Relaxed structures: P63/mmc Hf(10-11) on P21/c As2Se3(010)

9 cells of Hf(10-11) on 3 of As2Se3(010), with [5-72-3] along [101]; the film is strained by −0.9% and −3.7% in the plane and +1.9% along its normal. The learned potential PET-MAD placed the film on the substrate, for up to three pairs of terminations. DFT then relaxed up to 6 Å on each side of the interface, with the rest of the substrate held and the rest of the film rigid, and the same atoms of each slab alone.

The strained slab of P63/mmc Hf(10-11) alone (Hf90), relaxed in r2SCAN+rVV10:
90
Lattice="-0.1093 12.1222 0 -12.9189 0 0 0 0 23.04" pbc="T T F"
Hf -11.241 0.342 6.507
Hf -5.512 1.689 6.507
Hf -12.701 3.036 6.507
Hf -6.971 4.383 6.507
Hf -1.242 5.73 6.507
Hf -8.431 7.077 6.507
Hf -2.702 8.424 6.507
Hf -9.891 9.77 6.507
Hf -4.161 11.118 6.506
Hf -1.335 0.447 6.852
Hf -8.524 1.793 6.852
Hf -2.795 3.14 6.852
Hf -9.984 4.487 6.852
Hf -4.255 5.834 6.852
Hf -11.444 7.181 6.852
Hf -5.714 8.528 6.852
Hf -12.904 9.875 6.852
Hf -7.174 11.222 6.852
Hf -3.66 0.944 8.866
Hf -10.85 2.291 8.866
Hf -5.12 3.639 8.866
Hf -12.309 4.985 8.866
Hf -6.58 6.332 8.866
Hf -0.85 7.679 8.867
Hf -8.04 9.026 8.866
Hf -2.31 10.373 8.866
Hf -9.499 11.72 8.866
Hf -6.718 1.028 9.222
Hf -0.989 2.375 9.222
Hf -8.178 3.722 9.222
Hf -2.449 5.069 9.222
Hf -9.638 6.416 9.222
Hf -3.908 7.763 9.222
Hf -11.098 9.11 9.222
Hf -5.368 10.457 9.222
Hf -12.557 11.804 9.222
Hf -1.742 0.231 11.356
Hf -8.931 1.578 11.356
Hf -3.202 2.925 11.356
Hf -10.391 4.272 11.356
Hf -4.661 5.619 11.356
Hf -11.851 6.965 11.356
Hf -6.121 8.312 11.356
Hf -0.392 9.659 11.356
Hf -7.581 11.006 11.356
Hf -4.819 0.317 11.685
Hf -12.008 1.664 11.685
Hf -6.278 3.01 11.685
Hf -0.549 4.357 11.685
Hf -7.738 5.704 11.685
Hf -2.008 7.051 11.685
Hf -9.198 8.398 11.685
Hf -3.468 9.745 11.685
Hf -10.657 11.092 11.685
Hf -7.055 0.852 13.822
Hf -1.325 2.199 13.822
Hf -8.515 3.546 13.822
Hf -2.785 4.893 13.822
Hf -9.974 6.24 13.822
Hf -4.245 7.587 13.822
Hf -11.434 8.934 13.822
Hf -5.705 10.28 13.822
Hf -12.894 11.627 13.822
Hf -10.129 0.938 14.225
Hf -4.399 2.285 14.225
Hf -11.588 3.632 14.225
Hf -5.859 4.979 14.225
Hf -0.129 6.325 14.225
Hf -7.319 7.672 14.225
Hf -1.589 9.019 14.225
Hf -8.778 10.366 14.225
Hf -3.049 11.713 14.225
Hf -5.244 0.095 16.223
Hf -12.433 1.442 16.223
Hf -6.703 2.789 16.223
Hf -0.974 4.136 16.223
Hf -8.163 5.483 16.223
Hf -2.434 6.83 16.223
Hf -9.623 8.177 16.223
Hf -3.893 9.524 16.223
Hf -11.083 10.87 16.223
Hf -8.262 0.208 16.521
Hf -2.532 1.554 16.521
Hf -9.722 2.901 16.521
Hf -3.992 4.248 16.521
Hf -11.182 5.595 16.521
Hf -5.452 6.942 16.521
Hf -12.641 8.289 16.521
Hf -6.912 9.636 16.521
Hf -1.182 10.983 16.521
